Relaxed surfaces of ReAgTe4 (P21/c)

Miller indices refer to the conventional cell with roughly a = 6.7 Å, b = 6.7 Å, c = 6.7 Å, beta = 89.3°. A slab's termination, or an adsorbate's site, needn't be the most stable one. Unless it was free, the lattice is the bulk crystal's, which may come from another functional.

A (010) slab with H added as an adsorbate (4 Ag, 1 H, 4 Re and 16 Te atoms), relaxed in RPBE with the first 12 atoms held:
25
Lattice="6.8131 0 0 -0.291 6.8887 0 0 0 26.6673" pbc="T T F"
Te 0.685 2.293 5.787
Te 2.185 6.18 6.098
Te 5.702 4.593 6.488
Ag 3.061 3.471 6.914
Re 0.105 0.084 7.095
Te 4.361 0.649 7.849
Te 0.978 0.649 9.458
Te 2.532 4.366 9.598
Re 3.419 -0.001 10.405
Ag -0.078 3.507 10.44
Te 4.077 2.471 11.087
Te 5.585 6.178 11.314
Te 2.215 6.193 12.849
Te 0.666 2.461 13.07
Re -0.244 6.861 13.776
Ag 3.285 3.411 13.884
Te 5.938 4.353 14.55
Te 4.398 0.669 14.684
Te 1.014 0.416 16.299
Te 2.521 4.141 16.832
Re 3.286 6.653 17.109
Ag 6.59 3.221 17.233
Te 5.595 5.89 18.071
Te 4.151 2.18 18.24
H 2.407 6.744 18.535

A (010) slab with H added as an adsorbate (4 Ag, 1 H, 4 Re and 16 Te atoms), relaxed in RPBE with the first 12 atoms held:
25
Lattice="6.8131 0 0 -0.291 6.8887 0 0 0 26.6673" pbc="T T F"
Te 0.685 2.293 5.787
Te 2.185 6.18 6.098
Te 5.702 4.593 6.488
Ag 3.061 3.471 6.914
Re 0.105 0.084 7.095
Te 4.361 0.649 7.849
Te 0.978 0.649 9.458
Te 2.532 4.366 9.598
Re 3.419 -0.001 10.405
Ag -0.078 3.507 10.44
Te 4.077 2.471 11.087
Te 5.585 6.178 11.314
Te 2.187 6.12 12.831
Te 0.687 2.439 13.081
Re -0.257 6.849 13.772
Ag 3.311 3.468 13.861
Te 4.368 0.632 14.585
Te 5.981 4.341 14.584
Te 1.009 0.632 16.357
H 5.116 0.859 16.737
Te 2.547 4.396 16.766
Re 3.708 0.061 17.052
Ag 6.564 3.406 17.312
Te 5.706 6.052 18.183
Te 3.984 2.397 18.324

A (010) slab with Cl added as an adsorbate (4 Ag, 1 Cl, 4 Re and 16 Te atoms), relaxed in RPBE with the first 12 atoms held:
25
Lattice="6.8131 0 0 -0.291 6.8887 0 0 0 26.6673" pbc="T T F"
Te 0.685 2.293 5.787
Te 2.185 6.18 6.098
Te 5.702 4.593 6.488
Ag 3.061 3.471 6.914
Re 0.105 0.084 7.095
Te 4.361 0.649 7.849
Te 0.978 0.649 9.458
Te 2.532 4.366 9.598
Re 3.419 -0.001 10.405
Ag -0.078 3.507 10.44
Te 4.077 2.471 11.087
Te 5.585 6.178 11.314
Te 2.229 6.162 12.854
Te 0.684 2.419 13.025
Ag 3.319 3.371 13.847
Re -0.233 6.849 13.778
Te 5.984 4.322 14.517
Te 4.4 0.552 14.768
Te 0.979 0.473 16.281
Te 2.577 4.143 16.592
Ag 6.661 3.219 17.153
Re 3.256 6.717 17.204
Te 5.621 5.902 18.004
Te 4.134 2.312 18.141
Cl 2.205 6.4 19.346

A (010) slab with Cl added as an adsorbate (4 Ag, 1 Cl, 4 Re and 16 Te atoms), relaxed in RPBE with the first 12 atoms held:
25
Lattice="6.8131 0 0 -0.291 6.8887 0 0 0 26.6673" pbc="T T F"
Te 0.685 2.293 5.787
Te 2.185 6.18 6.098
Te 5.702 4.593 6.488
Ag 3.061 3.471 6.914
Re 0.105 0.084 7.095
Te 4.361 0.649 7.849
Te 0.978 0.649 9.458
Te 2.532 4.366 9.598
Re 3.419 -0.001 10.405
Ag -0.078 3.507 10.44
Te 4.077 2.471 11.087
Te 5.585 6.178 11.314
Te 2.208 6.14 12.831
Te 0.685 2.424 13.071
Ag 3.297 3.448 13.847
Re -0.233 6.824 13.767
Te 5.956 4.318 14.588
Te 4.434 0.605 14.698
Te 1.01 0.545 16.278
Te 2.493 4.304 16.776
Re 3.29 6.873 17.025
Ag 6.635 3.179 17.201
Te 5.489 5.988 18.064
Te 4.057 2.307 18.208
Cl 6.679 0.553 19.933

A (010) slab (4 Ag, 4 Re and 16 Te atoms), relaxed in RPBE with the first 12 atoms held:
24
Lattice="6.8131 0 0 -0.291 6.8887 0 0 0 26.6673" pbc="T T F"
Te 0.685 2.293 5.787
Te 2.185 6.18 6.098
Te 5.702 4.593 6.488
Ag 3.061 3.471 6.914
Re 0.105 0.084 7.095
Te 4.361 0.649 7.849
Te 0.978 0.649 9.458
Te 2.532 4.366 9.598
Re 3.419 -0.001 10.405
Ag -0.078 3.507 10.44
Te 4.077 2.471 11.087
Te 5.585 6.178 11.314
Te 2.18 6.176 12.853
Te 0.671 2.47 13.08
Ag 3.331 3.506 13.73
Re -0.277 6.888 13.763
Te 5.941 4.362 14.572
Te 4.384 0.646 14.708
Te 0.955 0.647 16.313
Re 3.51 0.086 17.071
Ag 6.467 3.483 17.265
Te 2.294 4.596 17.682
Te 5.595 6.186 18.067
Te 4.096 2.287 18.386
